Relaxed structures: amorphous Sb34Ge16S50

A learned potential made each cell by melting and quenching, and DFT then relaxed it at 0 K.

A cell of the glass, with its volume free (16 Ge, 50 S and 34 Sb atoms), relaxed in r2SCAN+rVV10:
100
Lattice="14.1646 0 0 0 14.1646 0 0 0 14.1646" pbc="T T T"
S 0.637 3.39 0.069
S 10.252 7.915 0.131
S 12.575 11.912 0.291
Ge 8.154 8.729 0.449
Sb 2.188 12.362 0.659
Sb 11.979 1.579 0.813
S 12.102 5.094 0.977
S 8.531 4.84 1.535
S 10.172 14.139 1.492
Ge 10.29 6.216 1.593
Sb 7.09 1.3 1.657
Sb 6.451 6.25 1.657
Ge 5.405 13.295 1.84
Sb 4.645 9.393 1.913
S 5.459 3.091 2.115
Ge 0.846 8.631 2.117
S 3.295 13.978 2.137
Sb 13.92 12.543 2.248
S 13.759 0.803 2.312
S 7.588 8.268 2.583
S 2.428 10.227 2.743
Sb 2.039 6.214 2.839
S 8.077 11.537 3.094
S 2.306 3.06 3.208
Sb 11.064 9.248 3.179
Ge 10.029 0.563 3.612
S 10.701 6.868 3.677
S 13.478 9.316 3.709
Sb 5.66 11.424 3.728
S 11.348 2.33 3.976
Ge 4.374 3.111 4.057
S 8.021 1.2 4.277
Sb 4.426 7.015 4.418
S 0.399 5.878 4.592
S 10.899 13.055 4.844
Sb 0.602 3.414 4.987
Ge 9.221 11.626 5.026
S 4.81 1.283 5.229
Sb 9.577 3.469 5.195
S 5.123 4.771 5.307
S 10.313 9.739 5.533
S 1.439 0.169 5.737
S 11.62 4.714 6.283
S 7.555 12.246 6.408
Sb 7.011 8.895 6.477
Ge 3.028 1.477 6.601
Sb 1.079 9.331 6.735
S 2.234 3.54 6.835
Ge 3.355 7.934 6.75
Ge 13.525 14.151 6.848
S 9.746 1.932 7.179
S 6.826 6.616 7.335
S 4.785 9.624 7.337
Ge 11.606 3.079 7.759
Sb 2.524 11.669 7.928
Sb 7.382 3.56 8.194
S 13.394 1.914 8.257
S 3.389 6.479 8.415
S 4.032 0.919 8.497
S 8.342 9.377 8.541
Ge 7.945 11.538 8.499
Sb 9.312 5.761 8.635
S 0.34 12.815 8.746
Sb 12.841 10.906 8.82
S 9.667 12.837 9.066
Ge 5.498 6.927 9.355
S 5.957 11.98 9.434
Sb 0.686 9.007 9.624
S 11.159 4.183 9.684
S 5.697 4.512 9.816
Sb 2.099 1.358 9.973
S 8.016 2.361 10.298
Ge 10.395 2.055 10.824
Sb 0.926 5.582 10.916
S 8.601 6.226 10.907
Sb 2.648 11.066 10.866
Sb 5.372 10.109 10.994
Ge 10.123 12.015 11.083
S 12.15 11.068 11.159
S 3.115 3.081 11.395
Ge 3.112 13.648 11.489
Sb 13.167 7.645 11.607
S 8.653 10.475 11.733
Sb 7.344 4.279 11.829
Sb 5.793 14.017 11.916
Sb 13.718 3.307 12.033
S 10.071 13.711 12.501
Sb 11.448 4.989 12.757
S 9.813 3.039 12.884
Sb 12.635 13.815 12.862
S 1.59 14.152 13.134
S 2.866 8.3 13.242
S 5.878 1.738 13.448
Sb 0.681 9.383 13.508
S 6.66 7.375 13.593
Sb 1.753 6.041 13.656
Sb 5.527 11.674 13.716
S 3.968 4.995 13.845
Sb 3.117 2.605 13.853
Sb 8.401 11.324 14.065

A cell of the glass, with its volume free (16 Ge, 50 S and 34 Sb atoms), relaxed in r2SCAN+rVV10:
100
Lattice="14.1072 0 0 0 14.1072 0 0 0 14.1072" pbc="T T T"
Sb 8.794 9.502 0.009
S 9.126 1.794 0.057
S 9.721 5.415 0.216
Sb 6.481 13.399 0.183
Ge 8.166 3.799 0.537
S 11.764 14.032 0.743
S 0.595 12.458 0.886
Sb 11.894 8.494 1.012
S 4.826 3.933 1.096
S 0.761 1.93 1.22
S 3.128 7.166 1.226
S 0.159 9.121 1.264
Sb 3.114 1.176 1.578
Sb 7.519 7.485 1.6
Ge 10.546 1.514 1.72
Ge 13.709 0.106 1.804
S 9.155 11.155 1.766
S 12.665 6.374 2.016
S 11.96 3.151 2.144
Sb 5.999 2.2 2.418
S 5.772 12.547 2.445
Sb 10.573 5.154 2.499
Ge 0.063 10.995 2.528
S 6.061 9.158 2.697
S 7.892 3.781 2.814
Ge 7.284 11.045 2.987
S 1.849 4.508 3.4
Ge 2.758 6.558 3.363
S 9.479 0.512 3.45
S 2.856 13.864 3.579
Sb 2.29 10.61 3.933
Sb 11.964 11.892 3.928
S 13.398 14.021 3.989
S 10.879 9.01 4.213
S 5.182 2.613 4.742
Sb 5.082 6.367 4.735
Sb 1.027 8.16 4.658
Sb 12.262 7.148 5.089
S 7.987 11.26 5.071
Ge 3.576 1.144 5.207
Ge 8.532 8.972 5.167
Ge 10.092 1.443 5.387
Ge 1.824 4.289 5.641
S 11.818 2.841 5.678
S 9.596 6.138 6.013
S 1.758 2.117 6.096
S 12.918 11.195 6.058
S 8.463 2.72 6.243
Sb 4.818 8.869 6.155
Sb 1.141 11.961 6.21
S 3.741 5.224 6.481
S 0.165 5.194 6.711
S 10.355 13.758 6.708
S 4.111 13.871 6.902
Sb 2.264 7.907 7.2
Sb 10.271 4.021 7.267
S 12.325 7.923 7.471
S 8.848 9.275 7.564
Ge 10.176 7.522 7.706
Sb 6.377 0.234 7.772
Sb 12.396 0.281 7.92
S 1.302 10.137 7.897
S 6.827 5.946 8.513
Sb 6.157 8.323 8.698
S 5.926 2.466 8.833
S 11.54 2.214 9.231
Sb 3.703 11.101 9.254
S 0.936 3.054 9.508
Sb 13.056 4.481 9.789
Sb 2.608 5.432 9.769
S 10.226 6.63 9.772
S 11.429 13.043 9.855
S 1.962 12.669 10.042
S 12.811 9.914 10.097
S 0.607 6.844 10.164
S 8.644 0.496 10.253
Ge 8.12 5.95 10.32
S 4.321 7.385 10.324
Sb 5.69 13.006 10.323
Ge 7.273 2.211 10.587
S 8.718 3.907 11.014
Sb 3.376 0.367 11.124
Ge 10.775 0.948 11.181
Ge 3.375 9.273 11.28
Sb 13.168 11.931 11.396
Sb 10.833 9.326 11.588
S 7.64 7.496 11.843
Sb 0.802 2.445 11.96
Sb 0.936 8.394 12.125
S 12.933 3.981 12.18
S 6.019 1.849 12.39
Sb 2.977 4.35 12.425
Sb 6.908 11.04 12.563
S 12.018 7.529 12.829
S 11.416 11.28 13.005
Ge 6.077 4.084 13.271
Sb 5.682 7.088 13.415
Sb 4.604 9.795 13.634
Sb 3.611 13.145 13.724
Sb 1.322 6.122 13.959

A cell of the glass, with its volume free (16 Ge, 50 S and 34 Sb atoms), relaxed in r2SCAN+rVV10:
100
Lattice="14.0995 0 0 0 14.0995 0 0 0 14.0995" pbc="T T T"
S 1.095 7.343 0.295
Ge 5.585 7.332 0.284
S 4.552 9.349 0.322
S 14.097 12.929 0.307
S 13.632 4.036 0.366
S 4.109 5.637 0.437
S 8.638 9.767 0.446
S 2.416 2.109 0.74
Ge 10.535 8.599 0.657
Sb 0.559 9.733 0.746
Ge 2.021 13.939 1.292
S 6.149 12.387 1.399
Sb 11.672 4.744 1.676
Sb 8.699 2.033 1.851
Ge 0.907 3.218 1.886
Sb 2.728 6.863 2.05
S 6.796 7.013 2.11
S 6.199 1.82 2.269
Sb 5.143 10.386 2.486
Sb 7.793 9.176 2.731
S 8.639 4.33 2.769
S 10.717 8.176 2.848
S 11.47 13.533 2.798
Sb 12.959 7.034 2.906
Ge 6.226 13.838 3.066
S 13.993 1.767 3.244
S 1.633 4.947 3.205
Ge 9.744 12.02 3.247
Sb 11.723 2.679 3.672
S 8.221 13.86 4.24
S 4.638 13.229 4.473
Sb 4.007 2.742 4.629
S 0.333 12.314 4.681
Sb 13.714 9.972 4.838
Ge 12.326 13.028 4.788
Sb 7.803 3.569 4.943
S 1.934 9.206 5.156
S 10.836 11.428 5.203
Sb 5.459 5.192 5.321
S 8.054 7.393 5.288
Sb 12.763 6.414 5.713
S 7.666 10.718 5.806
S 1.971 2.906 6.005
Sb 9.619 5.314 6.296
S 12.03 0.418 6.445
Sb 4.913 0.618 6.414
Sb 12.688 3.086 6.434
Sb 1.471 7.133 6.434
Sb 7.82 0.581 6.578
Ge 8.876 8.965 6.591
Ge 11.41 8.444 6.965
S 12.954 10.089 7.228
Sb 4.883 8.19 7.277
Sb 4.444 11.029 7.422
Ge 7.869 12.145 7.549
S 10.68 3.438 7.685
S 5.831 4.669 7.726
S 1.271 13.216 8.022
Ge 7.83 5.659 8.24
Sb 2.848 3.102 8.277
S 9.856 11.701 8.493
Ge 12.864 13.379 8.529
Sb 7.326 8.228 8.728
S 0.929 4.525 8.833
S 11.234 7.333 8.893
Sb 1.053 8.44 8.991
S 6.277 11.578 9.053
Ge 1.993 0.797 9.412
S 12.861 1.452 9.367
Sb 2.324 11.139 9.386
Sb 3.575 7.21 9.678
S 4.025 13.912 9.899
Sb 7.32 2.573 9.988
S 8.39 4.773 10.202
Sb 11.919 9.113 10.461
S 9.316 1.255 10.565
Sb 9.284 11.872 10.917
S 4.103 9.221 11.032
S 12.301 4.896 11.08
Sb 0.189 1.382 11.347
Sb 0.59 4.332 11.305
Sb 6.54 9.177 11.425
S 9.669 9.468 11.407
S 11.59 12.53 11.419
S 3.546 2.802 11.638
Ge 4.017 0.651 11.95
Ge 0.823 12.475 12.245
S 6.6 6.925 12.435
Sb 12.637 6.984 12.354
Sb 6.005 3.148 12.536
S 1.192 10.175 12.569
Ge 9.57 1.282 12.771
S 5.997 0.712 12.92
S 2.981 13.207 13.213
S 10.415 6.79 13.448
S 11.662 1.321 13.533
S 8.609 3.117 13.656
S 8.805 13.57 13.781
S 12.277 9.762 13.939
Sb 11.391 12.963 13.899

A cell of the glass, with its volume free (16 Ge, 50 S and 34 Sb atoms), relaxed in r2SCAN+rVV10:
100
Lattice="13.975 0 0 0 13.975 0 0 0 13.975" pbc="T T T"
Sb 6.332 2.93 0.119
S 11.165 10.948 0.332
Ge 10.055 8.934 0.425
S 6.277 8.376 0.563
S 10.598 0.402 0.808
S 8.094 4.674 0.902
Ge 2.919 13.771 0.922
S 0.386 4.697 1.112
Ge 1.286 6.743 1.197
S 6.996 0.999 1.539
Sb 3.474 10.119 1.852
Ge 10.442 12.42 1.889
S 3.362 6.698 2.03
Sb 0.451 10.245 2.026
Sb 13.502 1.659 2.098
Sb 7.108 6.621 2.128
S 8.383 11.567 2.114
Sb 9.169 1.901 2.195
Sb 2.388 2.153 2.155
Sb 10.905 5.156 2.159
S 3.987 12.51 2.483
S 13.958 7.866 2.603
Sb 9.738 7.708 2.791
S 13.872 13.349 2.998
S 5.245 3.85 3.299
Ge 11.876 12.644 3.882
Sb 7.315 12.746 4.003
Sb 13.084 5.2 4.069
S 8.946 0.691 4.31
S 12.875 2.654 4.277
Sb 2.793 5.977 4.431
Sb 5.076 1.588 4.465
S 6.434 10.057 4.454
S 2.627 1.645 4.589
Sb 9.869 4.227 4.782
Sb 11.96 10.239 5.109
Ge 6.035 4.629 5.226
S 7.956 5.759 5.206
S 2.184 8.307 5.156
Ge 8.619 9.701 5.394
Sb 4.336 10.988 5.517
Sb 0.747 11.206 5.484
S 4.81 6.435 5.735
Sb 11.505 0.367 5.918
S 11.485 5.723 5.853
S 8.523 11.943 6.141
S 5.833 2.823 6.506
S 5.136 13.165 6.525
Sb 0.339 13.877 6.568
Ge 10.78 11.943 6.893
S 0.717 5.999 7.257
Ge 2.687 8.621 7.34
S 4.656 9.736 7.597
S 12.572 2.937 7.783
S 1.18 10.287 7.776
Sb 8.138 8.991 8.006
S 8.851 3.645 8.149
S 9.802 7.191 8.19
Sb 3.663 13.89 8.392
Ge 13.817 4.594 8.646
S 13.31 12.803 8.609
S 6.462 6.108 9.027
Ge 10.743 2.949 9.086
Sb 3.658 4.538 9.109
Ge 8.646 5.617 9.243
Sb 9.905 10.974 9.251
Sb 2.227 6.999 9.378
S 10.492 0.814 9.609
S 1.473 3.32 9.574
S 5.496 0.962 9.674
S 11.775 9.457 9.659
Sb 7.253 13.216 9.684
Sb 3.429 11.411 10
S 12.717 5.849 10.172
Sb 12.883 0.509 10.362
Sb 13.583 10.845 10.548
S 4.139 8.217 10.773
S 5.863 11.484 10.88
Ge 11.2 4.399 10.962
Ge 6.037 7.178 10.994
S 7.853 8.446 11.316
S 9.276 5.39 11.397
S 1.994 12.963 11.386
Sb 3.239 1.734 11.687
S 12.278 12.573 11.764
Sb 3.625 4.718 11.994
S 7.757 2.145 12.23
Sb 8.556 13.775 12.239
S 5.886 5.482 12.479
Sb 0.304 4.197 12.645
S 11.948 3.263 12.721
S 1.139 1.891 13.093
S 1.293 7.539 13.095
S 11.642 7.781 13.266
Sb 13.565 9.351 13.336
Ge 7.8 9.489 13.345
Sb 6.47 11.968 13.345
S 4.576 0.568 13.403
S 3.439 10.531 13.434
Ge 1.661 12.009 13.524

A cell of the glass, with its volume free (16 Ge, 50 S and 34 Sb atoms), relaxed in r2SCAN+rVV10:
100
Lattice="14.008 0 0 0 14.008 0 0 0 14.008" pbc="T T T"
S 4.117 6.626 0.153
S 13.009 11.566 0.31
Ge 4.474 4.452 0.657
Sb 8.595 0.373 0.832
S 7.402 10.196 0.935
Sb 0.561 4.643 1.226
Sb 12.359 8.006 1.156
Sb 6.413 12.466 1.215
S 10.706 2.941 1.432
S 4.801 1.062 1.632
S 1.899 13.351 1.84
Sb 8.89 4.33 2.363
S 12.361 5.872 2.491
S 9.306 7.475 2.655
Sb 10.212 12.968 2.657
S 4.664 4.474 2.885
Sb 4.812 8.95 2.907
Sb 13.91 11.99 2.893
Sb 12.523 0.535 2.983
Sb 8.816 9.875 3.022
Ge 5.584 2.448 3.157
S 7.797 2.36 3.421
S 0.217 8.623 3.54
Ge 2.458 13.978 3.847
S 1.651 2.074 3.932
S 3.286 10.659 3.911
Sb 6.589 12.281 4.11
S 3.482 7.27 4.182
Sb 13.934 6.29 4.409
S 9.939 4.573 4.627
Ge 2.112 8.942 4.718
Sb 11.725 10.487 4.767
Sb 6.713 9.399 5.036
S 6.926 6.698 5.119
Sb 9.46 6.945 5.063
Ge 4.574 13.69 5.08
S 1.173 12.557 5.195
Sb 8.87 13.703 5.179
S 5.118 1.843 5.287
Sb 11.841 0.974 5.972
Ge 1.197 2.73 6.023
S 13.052 3.264 5.95
S 2.487 4.558 6.208
S 12.514 6.824 6.333
S 10.569 12.192 6.295
S 1.473 9.046 6.834
Ge 0.052 13.739 6.785
Sb 12.995 9.188 7.046
Sb 8.092 2.946 7.173
S 5.968 4.147 7.214
Sb 3.851 12.595 7.492
S 1.573 1.203 7.61
Sb 6.558 6.444 7.68
S 4.192 7.093 7.817
S 5.796 11.142 7.908
S 9.598 4.697 8.157
S 0.03 12.008 8.171
Ge 2.933 5.295 8.274
Sb 7.489 12.77 8.64
S 4.846 0.513 8.687
Sb 10.779 0.211 9.016
S 9.032 10.864 9.019
Sb 13.491 4.436 9.302
S 1.234 6.314 9.361
S 7.833 2.147 9.564
S 3.513 3.696 9.69
Ge 9.545 3.46 10.026
Ge 12.751 12.711 9.952
S 9.126 7.719 10.126
S 11.458 2.302 10.27
S 11.938 6.018 10.307
Sb 11.837 10.237 10.472
S 3.348 11.883 10.686
S 6.046 5.619 10.771
Ge 4.778 13.651 10.756
Sb 8.01 9.809 11.02
S 6.847 12.879 11.133
S 4.252 8.582 11.211
S 0.396 3.441 11.426
Ge 8.103 6.277 11.444
S 0.001 9.564 11.443
Sb 2.363 4.926 11.59
Sb 0.541 13.721 11.604
S 9.269 4.453 12.009
S 4.032 1.114 12.195
Ge 5.394 7.088 12.373
Sb 9.905 13.42 12.359
Ge 12.377 5.875 12.529
Sb 4.388 10.664 12.565
Ge 0.651 11.289 12.732
Sb 10.182 10.582 12.837
S 7.436 7.425 13.246
Ge 5.997 1.388 13.535
Sb 0.588 7.016 13.514
S 10.773 7.121 13.488
Sb 12.429 3.374 13.621
Sb 12.47 0.014 13.683
S 6.295 3.713 13.721
S 2.612 3.454 13.842
S 2.362 10.45 13.937

A cell of the glass, with its volume free (16 Ge, 50 S and 34 Sb atoms), relaxed in r2SCAN+rVV10:
100
Lattice="14.0391 0 0 0 14.0391 0 0 0 14.0391" pbc="T T T"
S 12.454 12.604 0.198
Sb 10.25 7.192 0.273
Ge 5.33 7.457 0.45
S 6.303 2.051 0.565
S 1.697 11.346 0.721
S 9.253 0.159 0.766
Ge 2.515 9.288 0.837
S 2.532 1.508 1.098
S 3.888 5.889 1.197
Sb 10.252 2.972 1.266
S 7.27 6.876 1.448
S 5.097 12.947 1.409
S 4.647 9.335 1.533
Ge 4.63 1.082 1.709
Sb 12.926 1.812 1.845
Sb 13.461 4.686 1.897
S 12.363 9.915 2.186
S 1.318 8.109 2.321
S 11.083 5.097 2.385
Ge 10.486 8.718 2.441
Sb 11.591 12.203 2.5
S 8.645 10 2.829
Sb 3.3 7.02 3.384
Sb 8.452 2.733 3.54
S 13.713 12.733 3.722
S 4.797 1.752 3.803
S 2.248 4.847 3.988
S 11.939 1.578 4.302
S 2.643 10.978 4.297
Sb 5.698 13.48 4.448
Sb 8.568 14.003 4.352
S 10.614 7.778 4.496
Ge 8.791 8.992 4.809
Ge 0.386 10.514 4.803
Ge 0.235 5.813 4.91
S 7.09 7.596 5.219
Sb 10.566 3.301 5.455
S 5.769 10.771 5.453
Ge 13.348 0.152 5.647
Sb 6.223 4.208 5.934
S 1.489 7.535 6.109
Ge 1.883 1.417 6.177
S 9.135 10.512 6.421
Sb 3.307 3.947 6.537
S 0.056 4.083 6.524
Sb 3.416 10.987 6.58
S 11.438 13.291 6.672
Sb 4.087 13.824 6.762
Sb 9.063 1.196 6.883
S 0.731 11.71 6.939
S 6.767 2.223 7.195
Ge 7.069 10.759 7.219
S 12.202 9.35 7.267
Ge 7.432 7.404 7.417
Sb 2.94 6.567 7.804
S 9.615 6.973 7.787
Sb 12.797 5.544 8.007
S 6.363 5.598 8.05
S 1.253 0.88 8.36
Ge 13.648 10.541 8.46
S 7.323 12.581 8.48
S 6.481 9.067 8.575
Ge 10.758 8.622 8.835
S 4.116 3.222 8.853
Sb 10.847 13.138 9.097
Sb 11.009 3.599 9.297
Sb 5.237 13.519 9.403
S 0.985 9.17 9.599
Ge 2.324 2.296 9.657
S 9.613 10.319 9.709
S 12.198 1.422 9.915
Sb 0.878 6.092 9.896
S 12.896 12.023 9.976
Sb 4.114 10.927 10.37
Sb 6.841 3.489 10.636
S 0.812 3.664 10.553
S 11.692 7.796 10.631
S 2.05 12.071 11.037
S 4.104 5.825 11.345
Sb 8.039 6.121 11.366
S 3.051 1.281 11.532
Sb 5.601 7.675 11.781
Sb 10.915 10.052 11.847
S 9.687 12.613 11.78
S 8.492 2.06 11.888
Sb 0.7 10.159 11.923
Ge 11.972 1.766 12.204
Sb 10.933 4.231 12.212
S 5.141 11.25 12.589
S 2.334 8.498 12.762
Sb 5.077 4.07 12.88
Sb 2.103 2.957 13.087
Sb 13.459 5.42 13.058
Sb 7.362 0.257 13.155
S 13.949 1.447 13.234
S 9.098 9.165 13.219
Ge 10.845 13.792 13.247
Sb 3.433 12.765 13.551
S 12.65 7.626 13.823
Sb 7.652 4.971 13.966
